Relaxed structures: Al0.375Ga0.625Sb/GaSb on InAs0.875P0.125(001)

Each layer is strained to the substrate's lattice, and an alloy is one quasirandom cell.

Bulk Al0.375Ga0.625Sb, strained in its (001) plane (Al0.375Ga0.625Sb), relaxed in r2SCAN+rVV10:
{"group": "Pm", "cell": {"a": 8.572, "b": 8.572, "c": 12.393, "beta": 90.0}, "sites": [["Al", "1a", 0.5004, 0, 0.5629], ["Al", "1a", 0.9992, 0, 0.0618], ["Al", "1a", 0.9995, 0, 0.5632], ["Al", "1b", 0.9997, 0.5, 0.5635], ["Al", "2c", 0.2505, 0.2506, 0.312], ["Ga", "1a", 0.5007, 0, 0.0616], ["Ga", "1b", 0.5007, 0.5, 0.5633], ["Ga", "1b", 0.5007, 0.5, 0.0617], ["Ga", "1b", 0.9993, 0.5, 0.0619], ["Ga", "2c", 0.2507, 0.2506, 0.8133], ["Ga", "2c", 0.7493, 0.2506, 0.3116], ["Ga", "2c", 0.7494, 0.2506, 0.8132], ["Sb", "1a", 0.25, 0, 0.4375], ["Sb", "1a", 0.2512, 0, 0.937], ["Sb", "1a", 0.7488, 0, 0.9364], ["Sb", "1a", 0.75, 0, 0.4361], ["Sb", "1b", 0.2501, 0.5, 0.9381], ["Sb", "1b", 0.2512, 0.5, 0.4386], ["Sb", "1b", 0.7489, 0.5, 0.4371], ["Sb", "1b", 0.75, 0.5, 0.9375], ["Sb", "2c", 0.5003, 0.2511, 0.6884], ["Sb", "2c", 0.5009, 0.2501, 0.186], ["Sb", "2c", 0.999, 0.2512, 0.1871], ["Sb", "2c", 0.9998, 0.25, 0.6894]]}

A superlattice of the two layers (9 Al, 39 Ga and 48 Sb atoms), relaxed in r2SCAN:
96
Lattice="8.5716 0 0 0 8.5716 0 0 0 37.0523" pbc="T T T"
Ga 0 4.291 0.767
Ga 4.286 4.291 0.768
Al 0 8.565 0.779
Ga 4.286 8.566 0.772
Sb 2.143 4.29 2.311
Sb 6.428 4.29 2.311
Sb 2.154 8.564 2.327
Sb 6.417 8.564 2.327
Al 2.149 2.147 3.873
Al 6.422 2.147 3.873
Ga 2.15 6.42 3.866
Ga 6.422 6.42 3.866
Sb 0 2.141 5.423
Sb 4.286 2.153 5.438
Sb 0 6.429 5.405
Sb 4.286 6.42 5.421
Al 0 4.289 6.973
Ga 4.286 4.292 6.982
Al 0 8.567 6.978
Al 4.286 8.569 6.983
Sb 2.151 4.288 8.528
Sb 6.421 4.288 8.528
Sb 2.142 8.569 8.54
Sb 6.429 8.569 8.54
Ga 2.148 2.149 10.076
Ga 6.423 2.149 10.076
Ga 2.149 6.423 10.076
Ga 6.423 6.423 10.076
Sb 4.286 2.143 11.625
Sb 0 2.151 11.613
Sb 0 6.42 11.605
Sb 4.286 6.429 11.618
Ga 0 4.291 13.155
Ga 4.286 4.291 13.159
Al 0 8.565 13.16
Ga 4.286 8.566 13.161
Sb 2.142 4.291 14.702
Sb 6.429 4.291 14.702
Sb 2.151 8.563 14.713
Sb 6.421 8.563 14.713
Al 2.146 2.144 16.262
Al 6.425 2.144 16.262
Ga 2.146 6.423 16.258
Ga 6.425 6.423 16.258
Sb 0 2.143 17.815
Sb 4.286 2.147 17.822
Sb 0 6.428 17.799
Sb 4.286 6.426 17.805
Ga 0 8.567 19.35
Ga 0 4.29 19.351
Ga 4.286 4.291 19.356
Ga 4.286 8.567 19.351
Sb 2.142 4.29 20.893
Sb 6.43 4.29 20.893
Sb 2.142 8.569 20.891
Sb 6.429 8.569 20.891
Ga 2.142 2.143 22.43
Ga 6.429 2.143 22.43
Ga 2.142 6.43 22.435
Ga 6.429 6.43 22.435
Sb 0 2.143 23.972
Sb 4.286 2.144 23.971
Sb 0 6.43 23.975
Sb 4.286 6.43 23.974
Ga 0 0.001 25.514
Ga 4.286 0.001 25.514
Ga 0 4.286 25.514
Ga 4.286 4.286 25.514
Sb 2.143 0.001 27.052
Sb 6.429 0.001 27.052
Sb 2.143 4.286 27.052
Sb 6.429 4.286 27.052
Ga 2.143 2.144 28.591
Ga 6.429 2.144 28.591
Ga 2.143 6.43 28.591
Ga 6.429 6.43 28.591
Sb 0 2.144 30.128
Sb 4.286 2.143 30.128
Sb 0 6.429 30.129
Sb 4.286 6.43 30.128
Ga 0 0.001 31.667
Ga 4.286 0.001 31.667
Ga 0 4.286 31.667
Ga 4.286 4.286 31.665
Sb 2.143 0.001 33.205
Sb 6.429 0.001 33.205
Sb 2.145 4.285 33.202
Sb 6.427 4.285 33.202
Ga 2.145 2.145 34.744
Ga 6.427 2.145 34.744
Ga 2.145 6.427 34.738
Ga 6.427 6.427 34.738
Sb 0 2.148 36.283
Sb 4.286 2.143 36.288
Sb 0 6.422 36.272
Sb 4.286 6.429 36.278
